Relaxed structures from a DFT study of gaseous SiCl2(NHtBu); name: (tert-butylamido)dichlorosilicon

They can include metastable forms and fragments. An ion may have rearranged or come apart. Learned potentials proposed many of the starting structures.

The neutral form of SiCl2(NHtBu) (4 C, 2 Cl, 10 H, 1 N and 1 Si atoms, doublet), relaxed in ωB97X-D3(BJ):
18
pbc="F F F"
Si 2.324 0.186 0.905
Cl 3.109 1.367 -0.608
Cl 2.958 0.952 2.708
C 0.314 -1.073 -1.066
C -0.346 -0.12 -0.065
C -0.813 1.156 -0.78
C -1.534 -0.817 0.609
N 0.633 0.235 0.978
H 0.666 -1.987 -0.562
H -0.407 -1.363 -1.846
H 1.17 -0.596 -1.569
H -1.559 0.923 -1.557
H -1.271 1.855 -0.062
H 0.041 1.664 -1.253
H -2.301 -1.086 -0.134
H -1.205 -1.734 1.122
H -2.005 -0.153 1.353
H 0.224 0.592 1.831

The cation of SiCl2(NHtBu) (4 C, 2 Cl, 10 H, 1 N and 1 Si atoms, charge +1, singlet), relaxed in ωB97X-D3(BJ):
18
pbc="F F F"
Si -1.289 2.087 -0.338
Cl -1.184 4.042 -0.235
Cl -2.99 1.302 -0.906
C -0.719 -0.917 1.069
C 0.255 -0.289 0.071
C 1.702 -0.487 0.524
C 0.048 -0.832 -1.344
N 0.026 1.21 0.051
H -0.581 -0.494 2.075
H -1.767 -0.774 0.763
H -0.541 -2.001 1.127
H 1.864 -0.076 1.533
H 2.408 -0.015 -0.178
H 1.933 -1.561 0.559
H 0.732 -0.346 -2.056
H -0.987 -0.689 -1.69
H 0.25 -1.913 -1.359
H 0.838 1.751 0.331

The anion of SiCl2(NHtBu) (4 C, 2 Cl, 10 H, 1 N and 1 Si atoms, charge -1, singlet), relaxed in ωB97X-D3(BJ):
18
pbc="F F F"
Si 2.441 -0.014 0.807
Cl 2.863 1.844 -0.458
Cl 2.816 0.942 2.761
C 0.266 -1.151 -1.073
C -0.313 -0.171 -0.045
C -0.733 1.125 -0.766
C -1.549 -0.807 0.616
N 0.683 0.11 0.985
H 0.614 -2.072 -0.579
H -0.501 -1.416 -1.821
H 1.126 -0.708 -1.599
H -1.486 0.926 -1.55
H -1.171 1.837 -0.045
H 0.147 1.605 -1.218
H -2.344 -1.015 -0.122
H -1.268 -1.749 1.114
H -1.963 -0.13 1.383
H 0.374 0.845 1.61

The neutral form of SiCl(NHtBu) (4 C, 1 Cl, 10 H, 1 N and 1 Si atoms, singlet), relaxed in ωB97X-D3(BJ):
17
pbc="F F F"
Si -0.172 2.424 1.149
Cl -2.065 3.319 1.428
C -0.369 -1.411 0.694
C 0.071 -0.154 -0.069
C -0.191 -0.329 -1.571
C 1.56 0.106 0.172
N -0.718 0.991 0.417
H -1.445 -1.598 0.549
H 0.181 -2.298 0.339
H -0.184 -1.292 1.772
H 0.361 -1.196 -1.967
H -1.264 -0.493 -1.762
H 0.122 0.569 -2.124
H 1.901 1.008 -0.36
H 2.152 -0.749 -0.19
H 1.775 0.24 1.244
H -1.714 0.864 0.278

The cation of SiCl(NHtBu) (4 C, 1 Cl, 10 H, 1 N and 1 Si atoms, charge +1, doublet), relaxed in ωB97X-D3(BJ):
17
pbc="F F F"
Si -0.25 2.269 1.07
Cl -1.513 3.683 1.65
C -0.36 -1.474 0.671
C 0.033 -0.212 -0.099
C -0.181 -0.379 -1.605
C 1.469 0.205 0.214
N -0.841 0.909 0.371
H -1.413 -1.738 0.485
H 0.26 -2.32 0.34
H -0.217 -1.342 1.754
H 0.443 -1.204 -1.98
H -1.231 -0.625 -1.829
H 0.09 0.537 -2.15
H 1.747 1.13 -0.326
H 2.184 -0.569 -0.101
H 1.619 0.346 1.302
H -1.841 0.784 0.234

The anion of SiCl(NHtBu) (4 C, 1 Cl, 10 H, 1 N and 1 Si atoms, charge -1, doublet), relaxed in ωB97X-D3(BJ):
17
pbc="F F F"
Si 0.663 2.698 -0.637
Cl 2.652 1.808 -1.455
C 0.476 -1.062 -0.866
C -0.21 -0.035 0.056
C 0.642 0.164 1.314
C -1.597 -0.567 0.461
N -0.376 1.248 -0.63
H 1.458 -0.679 -1.18
H -0.132 -1.226 -1.773
H 0.607 -2.037 -0.361
H 1.646 0.526 1.047
H 0.738 -0.788 1.865
H 0.181 0.915 1.975
H -1.527 -1.548 0.965
H -2.237 -0.686 -0.43
H -2.091 0.148 1.139
H -0.895 1.12 -1.491
